Relaxed structures from a DFT study of Te on Si's site at the single Shockley stacking fault (3,1) on (0001) in SiC (P63mc); 4H polytype

They can include metastable forms, forms that only their symmetry keeps from distorting, and reference structures, such as a clean host or a free molecule. Many lattices were held, and may come from another functional. Learned potentials proposed many of the starting structures, and made any amorphous part.

A periodic cell with the fault and a point defect at one site (144 C, 143 Si and 1 Te atoms), relaxed in r2SCAN:
288
Lattice="9.2277 -5.3276 0 0 10.6552 0 -1.538 -0.8879 30.2142" pbc="T T T"
Si 4.623 -2.658 0.011
Si 7.699 -2.658 0.013
Si 0.009 0.005 0.011
Si 3.085 0.004 0.01
Si 6.162 0.004 0.01
Si 1.547 2.668 0.01
Si 4.624 2.669 0.011
Si 7.701 2.668 0.011
Si 0.01 5.332 0.011
Si 3.085 5.333 0.01
Si 6.162 5.334 0.011
Si 1.548 7.996 0.013
C 4.621 -2.66 1.901
C 7.697 -2.66 1.903
C 0.007 0.003 1.901
C 3.083 0.003 1.9
C 6.159 0.003 1.901
C 1.545 2.667 1.9
C 4.621 2.667 1.901
C 7.698 2.667 1.901
C 0.008 5.331 1.901
C 3.084 5.331 1.901
C 6.159 5.332 1.901
C 1.546 7.995 1.902
Si 7.697 -4.436 2.523
Si 3.083 -1.772 2.523
Si 6.159 -1.772 2.524
Si 1.545 0.891 2.523
Si 4.621 0.891 2.523
Si 7.697 0.891 2.523
Si 0.007 3.555 2.523
Si 3.083 3.555 2.523
Si 6.159 3.555 2.523
Si 1.545 6.219 2.523
Si 4.621 6.219 2.523
Si 0.007 8.883 2.523
C 7.694 -4.438 4.407
C 3.08 -1.774 4.407
C 6.156 -1.774 4.407
C 1.542 0.889 4.407
C 4.618 0.889 4.406
C 7.694 0.889 4.407
C 0.004 3.553 4.407
C 3.08 3.553 4.406
C 6.155 3.553 4.406
C 1.542 6.217 4.407
C 4.618 6.217 4.407
C 0.004 8.881 4.407
Si 6.155 -3.551 5.036
Si 1.541 -0.887 5.036
Si 4.617 -0.887 5.036
Si 7.693 -0.887 5.036
Si 0.003 1.777 5.036
Si 3.079 1.777 5.036
Si 6.155 1.777 5.036
Si 1.541 4.441 5.036
Si 4.617 4.441 5.036
Si 7.693 4.44 5.036
Si 0.003 7.104 5.036
Si 3.079 7.105 5.036
C 6.151 -3.553 6.926
C 1.538 -0.889 6.925
C 4.614 -0.889 6.926
C 7.69 -0.889 6.926
C 0 1.775 6.925
C 3.075 1.775 6.926
C 6.151 1.775 6.925
C 1.538 4.439 6.926
C 4.613 4.439 6.926
C 7.689 4.438 6.925
C -0.001 7.102 6.925
C 3.076 7.103 6.926
Si 7.689 -4.441 7.547
Si 3.075 -1.777 7.547
Si 6.151 -1.777 7.548
Si 1.537 0.887 7.548
Si 4.613 0.887 7.548
Si 7.689 0.887 7.548
Si 0 3.551 7.548
Si 3.075 3.55 7.548
Si 6.151 3.55 7.548
Si 1.537 6.214 7.548
Si 4.613 6.214 7.548
Si -0.001 8.878 7.547
C 7.686 -4.443 9.431
C 3.073 -1.778 9.431
C 6.149 -1.778 9.432
C 1.534 0.885 9.432
C 4.611 0.886 9.432
C 7.686 0.885 9.432
C -0.003 3.55 9.431
C 3.073 3.549 9.432
C 6.148 3.549 9.432
C 1.535 6.213 9.432
C 4.61 6.213 9.432
C -0.005 8.877 9.431
Si 4.61 -2.667 10.061
Si 7.687 -2.668 10.059
Si -0.004 -0.003 10.06
Si 3.072 -0.003 10.061
Si 6.148 -0.003 10.062
Si 1.534 2.661 10.061
Si 4.61 2.661 10.062
Si 7.685 2.66 10.061
Si -0.004 5.325 10.061
Si 3.072 5.325 10.062
Si 6.147 5.324 10.061
Si 1.534 7.99 10.059
C 7.686 -2.67 11.946
C -0.007 -0.004 11.95
C 1.531 7.991 11.946
C 4.609 -2.669 11.951
C 3.07 -0.004 11.951
C 6.145 -0.005 11.953
C 1.532 2.66 11.951
C 4.608 2.66 11.953
C 7.681 2.658 11.952
C -0.007 5.325 11.951
C 3.068 5.324 11.953
C 6.143 5.322 11.952
Si 7.681 -4.446 12.57
Si 3.07 -1.781 12.571
Si 6.15 -1.785 12.569
Si 1.532 0.884 12.572
Si 4.606 0.885 12.576
Si 7.682 0.883 12.577
Si -0.007 3.548 12.571
Si 3.07 3.546 12.576
Si 6.144 3.547 12.578
Si 1.53 6.218 12.569
Si 4.606 6.21 12.577
Si -0.009 8.874 12.57
C 6.154 -1.79 14.45
C 1.527 6.224 14.45
C 7.676 -4.45 14.452
C 3.07 -1.78 14.456
C 1.527 0.881 14.456
C 4.604 0.883 14.463
C 7.678 0.881 14.465
C -0.006 3.548 14.456
C 3.067 3.545 14.463
C 6.141 3.545 14.466
C 4.603 6.208 14.465
C -0.015 8.872 14.452
Si 6.143 -3.562 15.085
Si 1.521 -0.899 15.071
Si 4.622 -0.901 15.066
Si 7.683 -0.896 15.087
Si -0.018 1.766 15.071
Si 3.061 1.767 15.086
Si 6.141 1.769 15.091
Si 4.602 4.433 15.091
Si 7.68 4.434 15.086
Si 1.532 4.453 15.066
Si -0.013 7.101 15.086
Si 3.066 7.102 15.087
C 1.511 -0.909 16.946
C 4.636 -0.91 16.934
C -0.032 1.763 16.946
C 1.53 4.47 16.935
C 6.14 -3.568 16.975
C 7.683 -0.897 16.979
C 3.04 1.755 16.994
C 6.134 1.77 16.985
C 4.6 4.427 16.985
C 7.677 4.432 16.978
C -0.02 7.101 16.975
C 3.065 7.102 16.979
Si 3.078 -0.079 17.537
Si 1.471 2.705 17.537
Si 4.608 -2.676 17.607
Si 7.673 -2.672 17.607
Si -0.007 -0.004 17.59
Si 6.143 -0.01 17.599
Si 4.585 2.647 17.592
Si 7.674 2.661 17.609
Si -0.013 5.328 17.607
Si 3.063 5.325 17.599
Si 6.141 5.315 17.609
Si 1.522 7.981 17.607
C 3.13 -0.335 19.347
C 1.275 2.878 19.347
C 4.627 -2.734 19.508
C 7.637 -2.673 19.506
C 0.007 0.004 19.492
C 6.138 -0.011 19.505
C 4.603 2.657 19.508
C 7.659 2.672 19.51
C 3.059 5.321 19.505
C 6.143 5.297 19.51
C -0.054 5.374 19.508
C 1.503 7.95 19.506
Si 6.143 -3.59 20.143
Si 4.65 -0.977 20.122
Si 1.53 -0.937 20.121
Si 7.674 -0.893 20.133
Si -0.046 1.793 20.121
Si 7.689 4.439 20.137
Si 1.479 4.516 20.122
Si -0.037 7.114 20.143
Si 3.064 7.092 20.133
Te 2.846 1.643 20.224
Si 6.145 1.757 20.157
Si 4.594 4.443 20.158
C 6.165 -3.553 22.042
C 1.566 -0.874 22.029
C 4.622 -0.89 22.032
C 7.694 -0.882 22.035
C 0.026 1.793 22.029
C 1.54 4.447 22.032
C 7.704 4.448 22.037
C 0.005 7.115 22.042
C 3.083 7.104 22.035
C 6.162 1.783 22.053
C 4.625 4.445 22.053
C 3.143 1.815 22.336
Si 4.623 -2.668 22.666
Si 7.702 -2.655 22.663
Si 0.02 0.011 22.655
Si 3.103 -0.02 22.737
Si 6.159 0.002 22.669
Si 1.534 2.697 22.737
Si 7.705 2.675 22.673
Si 0.001 5.337 22.666
Si 3.081 5.333 22.668
Si 6.169 5.335 22.673
Si 1.551 7.997 22.663
Si 4.677 2.7 22.753
C 0.017 0.01 24.549
C 4.624 -2.662 24.556
C 7.702 -2.655 24.555
C 3.092 -0.01 24.602
C 6.161 0.006 24.558
C 1.538 2.682 24.602
C 4.658 2.689 24.622
C 7.705 2.675 24.562
C 0.007 5.335 24.557
C 3.086 5.332 24.558
C 6.169 5.335 24.562
C 1.552 7.997 24.555
Si 7.706 -4.43 25.187
Si 3.089 -1.784 25.208
Si 6.162 -1.771 25.188
Si 1.548 0.893 25.204
Si 4.634 0.898 25.211
Si 7.7 0.898 25.19
Si 0 3.566 25.208
Si 3.094 3.564 25.211
Si 6.184 3.57 25.223
Si 1.547 6.221 25.188
Si 4.628 6.219 25.19
Si 0.017 8.888 25.187
C 7.704 -4.431 27.082
C 3.088 -1.777 27.094
C 6.162 -1.77 27.083
C 1.549 0.894 27.092
C 4.628 0.894 27.097
C 7.7 0.896 27.084
C 0.006 3.562 27.094
C 3.089 3.56 27.097
C 6.175 3.565 27.106
C 1.548 6.221 27.083
C 4.627 6.22 27.084
C 0.015 8.887 27.082
Si 4.627 -2.661 27.711
Si 7.699 -2.657 27.711
Si 0.011 0.006 27.71
Si 3.088 0.004 27.713
Si 6.165 0.005 27.711
Si 1.548 2.672 27.713
Si 4.63 2.673 27.715
Si 7.707 2.671 27.715
Si 0.009 5.336 27.711
Si 3.087 5.336 27.711
Si 6.167 5.338 27.715
Si 1.549 7.995 27.711
C 4.625 -2.659 29.595
C 7.698 -2.66 29.595
C 0.009 0.004 29.594
C 3.086 0.004 29.596
C 6.163 0.004 29.595
C 1.547 2.669 29.596
C 4.625 2.669 29.598
C 7.703 2.668 29.598
C 0.01 5.334 29.595
C 3.086 5.334 29.595
C 6.162 5.336 29.598
C 1.547 7.995 29.595

A periodic cell with the fault and a point defect at one site (144 C, 143 Si and 1 Te atoms), relaxed in r2SCAN:
288
Lattice="9.2277 -5.3276 0 0 10.6552 0 -1.538 -0.8879 30.2142" pbc="T T T"
C 3.339 -0.086 1.746
C 8.963 5.242 1.747
C 4.623 -2.7 1.887
C 7.682 -2.673 1.883
C 6.199 -0.016 1.887
C 1.537 2.648 1.896
C 7.679 2.628 1.887
C 4.62 2.655 1.884
C 0.016 5.309 1.891
C 3.058 5.309 1.89
C 6.103 5.311 1.887
C 1.537 7.99 1.869
Si 7.605 -4.435 2.505
Si 3.092 -1.804 2.514
Si 6.149 -1.784 2.514
Si 4.697 0.893 2.505
Si 7.71 0.869 2.518
Si -0.013 3.536 2.53
Si 3.087 3.536 2.53
Si 6.153 3.543 2.514
Si 1.537 6.212 2.514
Si 4.592 6.196 2.518
Si -0.017 8.851 2.514
Te 1.537 0.563 2.643
C 7.691 -4.425 4.406
C 3.087 -1.756 4.411
C 6.152 -1.764 4.406
C 4.61 0.902 4.405
C 7.692 0.899 4.408
C -0.007 3.572 4.417
C 3.082 3.572 4.418
C 6.15 3.563 4.406
C 1.537 6.233 4.407
C 4.61 6.227 4.407
C -0.013 8.899 4.411
C 1.537 0.998 4.708
Si 6.144 -3.538 5.042
Si 4.618 -0.875 5.047
Si 7.684 -0.869 5.043
Si 6.158 1.79 5.042
Si 1.537 4.455 5.048
Si 4.618 4.459 5.043
Si 7.684 4.453 5.047
Si -0.003 7.12 5.044
Si 3.078 7.12 5.044
Si 1.537 -0.883 5.059
Si -0.04 1.834 5.117
Si 3.114 1.834 5.117
C 6.145 -3.537 6.938
C 4.612 -0.87 6.943
C 7.686 -0.871 6.939
C 6.156 1.791 6.938
C 1.536 4.45 6.943
C 4.615 4.457 6.939
C 7.688 4.458 6.943
C 0 7.118 6.938
C 3.073 7.117 6.938
C 1.537 -0.883 6.959
C -0.03 1.801 6.99
C 3.104 1.802 6.99
Si 7.674 -4.426 7.584
Si 3.074 -1.763 7.57
Si 6.149 -1.761 7.564
Si 1.537 0.905 7.567
Si 4.627 0.902 7.584
Si 7.691 0.903 7.563
Si -0.009 3.574 7.582
Si 3.082 3.575 7.582
Si 6.152 3.567 7.564
Si 1.536 6.229 7.563
Si 4.61 6.231 7.563
Si -0.001 8.892 7.57
C 7.681 -4.432 9.464
C 3.077 -1.766 9.455
C 6.152 -1.766 9.451
C 1.537 0.9 9.456
C 4.62 0.896 9.464
C 7.689 0.899 9.451
C -0.002 3.569 9.463
C 3.075 3.569 9.462
C 6.149 3.562 9.451
C 1.537 6.228 9.451
C 4.612 6.227 9.451
C -0.004 8.889 9.456
Si 4.614 -2.653 10.083
Si 7.687 -2.654 10.085
Si -0.002 0.01 10.084
Si 3.075 0.01 10.084
Si 6.155 0.008 10.087
Si 1.537 2.676 10.086
Si 4.613 2.674 10.085
Si 7.687 2.674 10.083
Si -0.001 5.342 10.086
Si 3.074 5.342 10.086
Si 6.146 5.336 10.087
Si 1.537 8.003 10.082
C 4.613 -2.657 11.975
C 7.688 -2.657 11.976
C -0.002 0.007 11.976
C 3.075 0.007 11.976
C 6.153 0.006 11.977
C 1.536 2.672 11.977
C 4.612 2.671 11.976
C 7.687 2.671 11.975
C -0.001 5.337 11.977
C 3.074 5.337 11.977
C 6.148 5.333 11.977
C 1.536 7.999 11.974
Si 7.687 -4.433 12.597
Si 3.075 -1.769 12.596
Si 6.151 -1.77 12.598
Si 1.536 0.895 12.597
Si 4.613 0.894 12.597
Si 7.689 0.895 12.599
Si -0.002 3.56 12.597
Si 3.074 3.56 12.597
Si 6.15 3.558 12.599
Si 1.536 6.224 12.598
Si 4.612 6.223 12.599
Si -0.002 8.886 12.596
C 7.688 -4.436 14.483
C 3.075 -1.772 14.483
C 6.151 -1.772 14.484
C 1.537 0.892 14.483
C 4.613 0.892 14.483
C 7.689 0.892 14.484
C -0.001 3.556 14.483
C 3.075 3.556 14.483
C 6.15 3.555 14.484
C 1.537 6.22 14.484
C 4.612 6.22 14.484
C -0.001 8.883 14.483
Si 6.151 -3.548 15.107
Si 1.537 -0.884 15.106
Si 4.613 -0.884 15.106
Si 7.688 -0.884 15.107
Si -0.001 1.779 15.106
Si 3.075 1.78 15.106
Si 6.15 1.779 15.107
Si 1.537 4.444 15.106
Si 4.612 4.443 15.107
Si 7.688 4.443 15.106
Si -0.001 7.107 15.107
Si 3.075 7.108 15.107
C 6.151 -3.551 16.992
C 1.536 -0.887 16.992
C 4.612 -0.887 16.992
C 7.688 -0.887 16.992
C -0.001 1.777 16.992
C 3.074 1.777 16.992
C 6.15 1.777 16.993
C 1.537 4.441 16.992
C 4.612 4.441 16.993
C 7.688 4.441 16.992
C -0.001 7.105 16.992
C 3.075 7.105 16.993
Si 4.612 -2.663 17.62
Si 7.688 -2.663 17.62
Si -0.002 0.001 17.62
Si 3.074 0.001 17.62
Si 6.15 0 17.62
Si 1.536 2.664 17.62
Si 4.612 2.664 17.62
Si 7.688 2.664 17.62
Si -0.002 5.328 17.62
Si 3.074 5.328 17.62
Si 6.15 5.328 17.62
Si 1.536 7.992 17.62
C 4.611 -2.666 19.51
C 7.687 -2.666 19.51
C -0.003 -0.002 19.51
C 3.073 -0.002 19.51
C 6.149 -0.003 19.51
C 1.535 2.661 19.51
C 4.611 2.661 19.51
C 7.687 2.661 19.51
C -0.003 5.325 19.51
C 3.073 5.325 19.51
C 6.149 5.325 19.51
C 1.535 7.989 19.51
Si 6.149 -3.554 20.137
Si 1.535 -0.891 20.137
Si 4.61 -0.89 20.137
Si 7.687 -0.891 20.137
Si -0.003 1.773 20.137
Si 3.072 1.773 20.137
Si 6.149 1.773 20.137
Si 1.535 4.436 20.137
Si 4.611 4.437 20.137
Si 7.687 4.437 20.137
Si -0.003 7.1 20.137
Si 3.073 7.101 20.137
C 6.149 -3.556 22.028
C 1.534 -0.893 22.028
C 4.61 -0.892 22.027
C 7.687 -0.894 22.027
C -0.004 1.771 22.028
C 3.072 1.771 22.028
C 6.148 1.77 22.028
C 1.534 4.434 22.027
C 4.611 4.435 22.027
C 7.686 4.434 22.028
C -0.003 7.098 22.028
C 3.072 7.098 22.028
Si 4.611 -2.668 22.649
Si -0.004 -0.005 22.65
Si 6.149 -0.007 22.648
Si 4.61 2.659 22.649
Si 7.686 2.658 22.65
Si -0.003 5.321 22.649
Si 3.072 5.321 22.649
Si 6.148 5.323 22.65
Si 1.535 7.986 22.65
Si 7.686 -2.669 22.651
Si 3.072 -0.005 22.65
Si 1.534 2.659 22.651
C 4.611 -2.669 24.533
C 7.687 -2.671 24.537
C -0.003 -0.007 24.535
C 3.074 -0.005 24.536
C 6.15 -0.009 24.532
C 1.535 2.657 24.537
C 4.611 2.658 24.533
C 7.687 2.656 24.535
C -0.003 5.319 24.534
C 3.072 5.319 24.533
C 6.148 5.322 24.536
C 1.535 7.984 24.535
Si 7.688 -4.446 25.165
Si 3.074 -1.783 25.162
Si 6.149 -1.784 25.166
Si 1.534 0.881 25.165
Si 4.616 0.883 25.16
Si 7.688 0.878 25.161
Si -0.003 3.544 25.167
Si 3.073 3.544 25.166
Si 6.148 3.545 25.162
Si 1.535 6.206 25.161
Si 4.606 6.211 25.159
Si -0.003 8.872 25.163
C 4.624 0.884 27.047
C 4.601 6.212 27.047
C 7.688 -4.449 27.058
C 3.075 -1.782 27.052
C 6.15 -1.787 27.061
C 1.536 0.879 27.058
C 7.69 0.874 27.051
C -0.002 3.541 27.061
C 3.074 3.541 27.061
C 6.149 3.546 27.052
C 1.535 6.202 27.051
C -0.002 8.869 27.054
Si 4.609 -2.672 27.681
Si 7.689 -2.675 27.685
Si -0.002 -0.012 27.679
Si 3.089 0.001 27.66
Si 6.154 -0.01 27.68
Si 7.687 2.647 27.667
Si 1.536 2.653 27.685
Si 4.616 2.656 27.681
Si -0.002 5.317 27.68
Si 3.07 5.318 27.68
Si 6.136 5.328 27.66
Si 1.538 7.975 27.667
C 3.101 0.007 29.531
C 7.684 2.638 29.546
C 6.124 5.334 29.531
C 1.542 7.966 29.546
C 4.609 -2.672 29.572
C 7.692 -2.679 29.577
C -0.001 -0.03 29.581
C 6.158 -0.015 29.569
C 1.534 2.649 29.577
C 4.617 2.656 29.572
C -0.001 5.315 29.569
C 3.068 5.313 29.569
Si 1.591 -0.912 30.13
Si 7.635 4.415 30.13
Si 6.146 -3.561 30.197
Si 4.621 -0.896 30.2
Si -0.001 1.75 30.201
Si 3.08 1.767 30.197
Si 6.15 1.759 30.205
Si -1.534 4.427 30.206
Si 1.532 4.427 30.206
Si 4.605 4.431 30.2
Si -0.001 7.095 30.189
Si 3.076 7.087 30.205

A periodic cell with the fault and a point defect at one site (144 C, 143 Si and 1 Te atoms), relaxed in r2SCAN:
288
Lattice="9.2277 -5.3276 0 0 10.6552 0 -1.538 -0.8879 30.2142" pbc="T T T"
C 3.282 -0.183 1.748
C 1.481 2.936 1.749
C 4.653 -2.694 1.888
C 7.695 -2.651 1.885
C 0.015 0.01 1.897
C 6.189 0.011 1.888
C 4.616 2.667 1.87
C 7.699 2.689 1.892
C 6.177 5.325 1.892
C -0.008 5.379 1.888
C 3.103 5.357 1.889
C 1.55 7.992 1.885
Si 7.698 -4.42 2.532
Si 3.114 -1.849 2.507
Si 6.159 -1.768 2.516
Si 4.647 0.89 2.515
Si 7.697 0.918 2.519
Si -0.046 3.623 2.507
Si 3.093 3.583 2.515
Si 6.156 3.555 2.515
Si 1.547 6.22 2.516
Si 4.642 6.209 2.519
Si 0.02 8.879 2.532
Te 1.818 1.052 2.644
C 7.668 -4.443 4.419
C 3.06 -1.78 4.406
C 6.141 -1.781 4.408
C 4.602 0.869 4.412
C 7.677 0.886 4.408
C -0.013 3.544 4.407
C 6.135 3.544 4.408
C 3.052 3.554 4.412
C 1.526 6.212 4.408
C 4.604 6.208 4.409
C -0.016 8.865 4.419
C 1.442 0.835 4.709
Si 6.131 -3.556 5.044
Si 4.603 -0.898 5.048
Si 7.673 -0.888 5.043
Si 6.137 1.766 5.045
Si 1.523 4.438 5.048
Si 4.596 4.435 5.045
Si 7.675 4.433 5.049
Si -0.016 7.09 5.044
Si 3.066 7.092 5.043
Si 1.506 -0.95 5.118
Si -0.071 1.782 5.118
Si 3.071 1.775 5.061
C 6.133 -3.557 6.94
C 4.596 -0.896 6.944
C 7.672 -0.89 6.939
C 6.137 1.771 6.939
C 1.52 4.432 6.944
C 4.6 4.432 6.939
C 7.679 4.436 6.945
C -0.016 7.094 6.94
C 3.064 7.092 6.939
C 1.528 -0.925 6.991
C -0.039 1.789 6.991
C 3.069 1.774 6.96
Si 7.665 -4.444 7.583
Si 3.069 -1.794 7.585
Si 6.136 -1.781 7.565
Si 1.522 0.881 7.568
Si 4.6 0.883 7.571
Si 7.673 0.883 7.564
Si 3.063 3.546 7.571
Si 6.138 3.546 7.565
Si -0.021 3.559 7.585
Si 1.524 6.208 7.565
Si 4.6 6.207 7.564
Si -0.018 8.863 7.583
C 7.672 -4.447 9.464
C 3.07 -1.785 9.466
C 6.141 -1.781 9.453
C 1.524 0.882 9.458
C 4.604 0.881 9.457
C 7.677 0.883 9.453
C 3.063 3.549 9.457
C 6.139 3.546 9.453
C -0.013 3.555 9.466
C 1.526 6.212 9.453
C 4.602 6.21 9.453
C -0.017 8.871 9.464
Si 4.606 -2.671 10.089
Si 7.678 -2.667 10.087
Si -0.013 -0.006 10.087
Si 3.065 -0.005 10.086
Si 6.141 -0.006 10.085
Si 1.526 2.66 10.085
Si 4.601 2.659 10.083
Si 7.674 2.658 10.088
Si -0.012 5.328 10.089
Si 3.064 5.324 10.085
Si 6.137 5.32 10.088
Si 1.527 7.986 10.087
C 4.608 -2.668 11.979
C 7.681 -2.667 11.978
C -0.009 -0.003 11.978
C 3.068 -0.003 11.977
C 6.144 -0.004 11.977
C 1.529 2.661 11.977
C 4.605 2.661 11.976
C 7.679 2.66 11.979
C -0.009 5.328 11.979
C 3.067 5.326 11.977
C 6.141 5.323 11.979
C 1.529 7.988 11.978
Si 7.681 -4.443 12.599
Si 3.069 -1.779 12.598
Si 6.145 -1.779 12.6
Si 1.53 0.885 12.599
Si 4.606 0.885 12.598
Si 7.681 0.885 12.601
Si 3.068 3.549 12.598
Si 6.142 3.548 12.6
Si -0.008 3.55 12.598
Si 1.53 6.214 12.6
Si 4.605 6.212 12.601
Si -0.009 8.876 12.599
C 7.684 -4.441 14.485
C 3.071 -1.777 14.485
C 6.147 -1.777 14.486
C 1.533 0.887 14.485
C 4.609 0.887 14.484
C 7.684 0.887 14.486
C -0.005 3.551 14.485
C 3.071 3.551 14.484
C 6.146 3.55 14.486
C 1.533 6.214 14.486
C 4.609 6.214 14.486
C -0.005 8.878 14.485
Si 6.147 -3.553 15.109
Si 1.533 -0.889 15.108
Si 4.609 -0.889 15.108
Si 7.685 -0.889 15.109
Si -0.005 1.775 15.108
Si 3.071 1.775 15.108
Si 6.147 1.775 15.109
Si 1.534 4.439 15.108
Si 4.609 4.439 15.109
Si 7.685 4.439 15.108
Si -0.005 7.102 15.109
Si 3.071 7.103 15.109
C 6.15 -3.551 16.994
C 1.536 -0.888 16.994
C 4.612 -0.888 16.994
C 7.688 -0.888 16.994
C -0.002 1.776 16.994
C 3.074 1.776 16.994
C 6.15 1.776 16.994
C 1.536 4.44 16.994
C 4.612 4.44 16.994
C 7.688 4.44 16.994
C -0.002 7.104 16.994
C 3.074 7.104 16.995
Si 4.613 -2.663 17.622
Si 7.689 -2.664 17.622
Si -0.001 0 17.622
Si 3.075 0 17.622
Si 6.15 0 17.622
Si 1.537 2.664 17.622
Si 4.612 2.664 17.622
Si 7.688 2.664 17.622
Si -0.001 5.328 17.622
Si 3.075 5.328 17.622
Si 6.151 5.328 17.622
Si 1.536 7.992 17.622
C 4.615 -2.662 19.513
C 7.691 -2.662 19.512
C 0.001 0.002 19.513
C 3.077 0.002 19.512
C 6.153 0.002 19.512
C 1.539 2.665 19.512
C 4.615 2.666 19.512
C 7.691 2.666 19.512
C 0.001 5.329 19.512
C 3.077 5.329 19.512
C 6.153 5.329 19.512
C 1.539 7.993 19.512
Si 6.154 -3.55 20.139
Si 1.54 -0.886 20.139
Si 4.616 -0.886 20.139
Si 7.691 -0.886 20.139
Si 0.002 1.778 20.14
Si 3.078 1.778 20.139
Si 6.154 1.778 20.139
Si 1.54 4.442 20.139
Si 4.616 4.442 20.139
Si 7.691 4.441 20.139
Si 0.001 7.105 20.139
Si 3.077 7.105 20.139
C 6.155 -3.549 22.029
C 1.542 -0.885 22.03
C 4.618 -0.885 22.03
C 7.693 -0.886 22.029
C 0.004 1.779 22.03
C 3.08 1.779 22.03
C 6.156 1.779 22.029
C 1.542 4.443 22.03
C 4.618 4.443 22.029
C 7.694 4.442 22.03
C 0.003 7.106 22.03
C 3.079 7.106 22.029
Si 4.617 -2.661 22.65
Si 7.693 -2.661 22.652
Si 0.004 0.003 22.652
Si 3.08 0.003 22.652
Si 6.157 0.004 22.65
Si 1.542 2.667 22.652
Si 4.619 2.667 22.651
Si 7.694 2.667 22.653
Si 0.003 5.33 22.651
Si 3.081 5.331 22.65
Si 6.156 5.331 22.652
Si 1.541 7.994 22.652
C 4.619 -2.66 24.534
C 7.694 -2.659 24.537
C 0.007 0.004 24.537
C 3.083 0.005 24.537
C 6.16 0.007 24.534
C 1.545 2.669 24.537
C 4.622 2.669 24.535
C 7.696 2.668 24.539
C 0.005 5.332 24.534
C 3.085 5.332 24.534
C 6.159 5.332 24.538
C 1.544 7.994 24.537
Si 7.697 -4.436 25.166
Si 3.083 -1.772 25.163
Si 6.154 -1.768 25.161
Si 1.545 0.893 25.164
Si 4.623 0.894 25.163
Si 7.698 0.893 25.167
Si 0.006 3.557 25.163
Si 3.086 3.557 25.163
Si 6.16 3.557 25.169
Si 1.546 6.215 25.161
Si 4.622 6.221 25.167
Si 0.006 8.884 25.166
C 6.151 -1.762 27.048
C 1.549 6.209 27.048
C 7.699 -4.434 27.059
C 3.083 -1.772 27.054
C 1.549 0.895 27.056
C 4.627 0.898 27.052
C 7.701 0.896 27.062
C 0.006 3.557 27.054
C 3.091 3.559 27.052
C 6.163 3.559 27.063
C 4.625 6.223 27.062
C 0.009 8.886 27.059
Si 4.62 -2.655 27.682
Si 7.684 -2.65 27.661
Si 0.012 0.008 27.68
Si 3.093 0.009 27.668
Si 6.16 0.01 27.682
Si 1.553 2.675 27.669
Si 4.625 2.671 27.682
Si 7.7 2.672 27.686
Si 0.01 5.33 27.682
Si 3.088 5.331 27.682
Si 6.163 5.334 27.686
Si 1.546 7.981 27.661
C 7.672 -2.642 29.532
C 3.102 0.011 29.547
C 1.559 2.683 29.548
C 1.547 7.968 29.532
C 4.621 -2.654 29.573
C 0.027 0.017 29.582
C 6.163 0.016 29.57
C 4.626 2.672 29.57
C 7.703 2.676 29.579
C 0.011 5.33 29.573
C 3.094 5.331 29.57
C 6.168 5.335 29.579
Si 1.588 -0.92 30.131
Si -0.005 1.837 30.131
Si 3.088 -3.552 30.202
Si 6.158 -3.541 30.198
Si -1.514 -0.873 30.202
Si 4.631 -0.878 30.206
Si 3.085 1.783 30.191
Si 6.162 1.789 30.207
Si 4.629 4.444 30.207
Si -1.533 4.453 30.202
Si 1.554 4.451 30.206
Si 0.012 7.106 30.198
